Relaxed surfaces of Ta3Al2C (P4132)

Miller indices refer to the conventional cell with roughly a = 7.1 Å. A slab's termination, or an adsorbate's site, needn't be the most stable one. Unless it was free, the lattice is the bulk crystal's, which may come from another functional.

A (110) slab (16 Al, 8 C and 24 Ta atoms), relaxed in RPBE:
48
Lattice="7.1244 0 0 0 10.0754 0 0 0 24.1668" pbc="T T F"
Al 4 2.437 7.589
Al 4.906 5.12 7.589
Ta 5.547 7.88 7.662
Ta 3.358 9.752 7.662
Al 5.965 0.613 8.107
Al 2.94 6.944 8.107
C 0.891 3.778 8.582
Ta 1.486 1.678 8.824
Ta 0.295 5.879 8.824
Ta 0.891 8.816 9.103
Ta 6.152 3.285 9.456
Ta 2.753 4.272 9.456
C 6.213 7.587 9.612
C 2.692 10.045 9.612
Ta 4.453 8.816 10.113
Ta 3.844 1.69 10.446
Ta 5.061 5.866 10.446
Al 6.592 0.711 10.762
C 4.453 3.778 10.807
Al 2.313 6.845 10.762
Al 1.276 2.512 11.523
Al 0.505 5.044 11.523
Ta 6.815 7.948 11.698
Ta 2.091 9.684 11.698
Ta 5.653 2.91 12.469
Ta 3.252 4.646 12.469
Al 4.838 0.007 12.644
Al 4.067 7.55 12.644
Al 3.03 1.808 13.405
Al 5.875 5.749 13.405
C 0.891 8.816 13.359
Ta 0.282 0.829 13.721
Ta 1.499 6.728 13.721
Ta 0.891 3.778 14.054
C 6.254 2.55 14.555
C 2.651 5.007 14.555
Ta 6.316 8.323 14.711
Ta 2.59 9.309 14.711
Ta 4.453 3.778 15.064
Ta 5.048 0.841 15.343
Ta 3.857 6.715 15.343
C 4.453 8.816 15.585
Al 2.403 1.906 16.06
Al 6.503 5.651 16.06
Ta 6.921 2.842 16.505
Ta 1.985 4.715 16.505
Al 0.437 0.082 16.577
Al 1.344 7.475 16.577

A (110) slab with O added as an adsorbate (16 Al, 8 C, 1 O and 24 Ta atoms), relaxed in RPBE with the first 24 atoms held:
49
Lattice="7.1244 0 0 0 10.0754 0 0 0 24.1668" pbc="T T F"
Al 4 2.437 6.339
Al 4.906 5.12 6.339
Ta 5.547 7.88 6.412
Ta 3.358 9.752 6.412
Al 5.965 0.613 6.857
Al 2.94 6.944 6.857
C 0.891 3.778 7.332
Ta 1.486 1.678 7.574
Ta 0.295 5.879 7.574
Ta 0.891 8.816 7.853
Ta 6.152 3.285 8.206
Ta 2.753 4.272 8.206
C 6.213 7.587 8.362
C 2.692 10.045 8.362
Ta 4.453 8.816 8.863
Ta 3.844 1.69 9.196
Ta 5.061 5.866 9.196
Al 6.592 0.711 9.512
Al 2.313 6.845 9.512
C 4.453 3.778 9.557
Al 1.276 2.512 10.273
Al 0.505 5.044 10.273
Ta 6.815 7.948 10.448
Ta 2.091 9.684 10.448
Ta 5.646 2.911 11.232
Ta 3.259 4.644 11.233
Al 4.841 0.008 11.389
Al 4.065 7.549 11.389
Al 3.036 1.818 12.121
Al 5.869 5.738 12.121
C 0.891 8.816 12.1
Ta 0.274 0.831 12.464
Ta 1.509 6.726 12.46
Ta 0.889 3.78 12.907
C 6.242 2.53 13.338
C 2.663 5.026 13.337
Ta 6.313 8.33 13.436
Ta 2.592 9.3 13.436
Ta 4.452 3.778 13.848
Ta 5.02 0.837 14.089
Ta 3.884 6.719 14.089
C 4.453 8.815 14.33
Al 2.392 1.82 14.68
Al 6.511 5.735 14.681
Al 0.427 0.05 15.315
Al 1.353 7.505 15.314
Ta 6.956 2.789 15.351
Ta 1.949 4.768 15.35
O 0.89 3.779 16.692

A (110) slab with O added as an adsorbate (16 Al, 8 C, 1 O and 24 Ta atoms), relaxed in RPBE with the first 24 atoms held:
49
Lattice="7.1244 0 0 0 10.0754 0 0 0 24.1668" pbc="T T F"
Al 4 2.437 6.339
Al 4.906 5.12 6.339
Ta 5.547 7.88 6.412
Ta 3.358 9.752 6.412
Al 5.965 0.613 6.857
Al 2.94 6.944 6.857
C 0.891 3.778 7.332
Ta 1.486 1.678 7.574
Ta 0.295 5.879 7.574
Ta 0.891 8.816 7.853
Ta 6.152 3.285 8.206
Ta 2.753 4.272 8.206
C 6.213 7.587 8.362
C 2.692 10.045 8.362
Ta 4.453 8.816 8.863
Ta 3.844 1.69 9.196
Ta 5.061 5.866 9.196
Al 6.592 0.711 9.512
Al 2.313 6.845 9.512
C 4.453 3.778 9.557
Al 1.276 2.512 10.273
Al 0.505 5.044 10.273
Ta 6.815 7.948 10.448
Ta 2.091 9.684 10.448
Ta 5.655 2.908 11.22
Ta 3.247 4.645 11.219
Al 4.85 0.012 11.403
Al 4.065 7.557 11.39
C 0.887 8.829 12.108
Al 3.039 1.8 12.152
Al 5.872 5.745 12.152
Ta 0.293 0.849 12.492
Ta 1.492 6.737 12.478
Ta 0.889 3.787 12.806
C 6.232 2.541 13.322
C 2.645 5.02 13.303
Ta 6.297 8.318 13.427
Ta 2.591 9.319 13.459
Ta 4.439 3.788 13.796
Ta 3.863 6.715 14.081
Ta 5.069 0.813 14.191
C 4.453 8.812 14.356
Al 2.384 1.932 14.753
Al 6.505 5.64 14.803
Ta 6.913 2.846 15.264
Ta 2 4.741 15.266
Al 1.334 7.464 15.343
Al 0.488 10.066 15.297
O 6.2 1.024 16.002
